Hf8In3GaC4 (Imm2)

Hf8In3GaC4 was built from Hf2GaC (P63/mmc; itself a constructed crystal) by replacing 75% of the Ga by In in an ordered pattern.

The geometry is from r2SCAN (VASP, 520 eV cutoff) under symmetry constraints. Values from PBEsol (VASP) and the machine-learned potential PET-OMat-S follow a separate relaxation.

Computing times, on virtual CPUs of a shared Intel Xeon server
Method | k-points | One run
r2SCAN (VASP) | 9×9×9 | 8.1 min on 16 CPUs
PBEsol (VASP) | 9×9×9 | 4.8 min on 16 CPUs
PET-OMat-S | n/a | under 1 s on 1 CPU
One run is the wall time to compute the 16-atom cell from scratch, at fixed geometry with those k-points, plus any analysis of its bands, orbitals and charges, which differs between methods.

The formation energy's elemental references include diamond-cubic C. The density of states is a broadened average over interpolated bands, and can be 20% or more from the value at the Fermi level itself.

{"space_group": "Imm2 (No. 44)", "abc_angstrom": [3.302, 29.184, 5.713], "angles": [90, 90, 90], "sites": [["C", "4d", 0, 0.3765, 0.0005], ["C", "4d", 0, 0.1229, 0.9993], ["In", "2b", 0.5, 0, 0.1719], ["Ga", "2a", 0, 0, 0.6636], ["In", "4d", 0, 0.2499, 0.333], ["Hf", "4d", 0, 0.3353, 0.6654], ["Hf", "4d", 0, 0.1649, 0.6675], ["Hf", "4d", 0, 0.0818, 0.3358], ["Hf", "4d", 0, 0.4193, 0.3307]]}

At 0 K, PET-OMat-S finds no imaginary vibration in a supercell of 32 atoms. Its r2SCAN energy of mixing from Hf2GaC and Hf2InC in the P63/mmc structure is +7 meV/atom.

Formation energy (eV/atom): r2SCAN gives −0.867, PBEsol gives −0.795, PET-OMat-S gives −0.750
Volume per atom (Å³): r2SCAN gives 17.20, PBEsol gives 16.89, PET-OMat-S gives 17.46
Bulk modulus (GPa): PET-OMat-S gives 130
Density of states within 0.4 eV of E_F (states/eV per atom): r2SCAN gives 0.26, PBEsol gives 0.28

It has no band gap in r2SCAN, and the states at the Fermi level are mainly Hf d.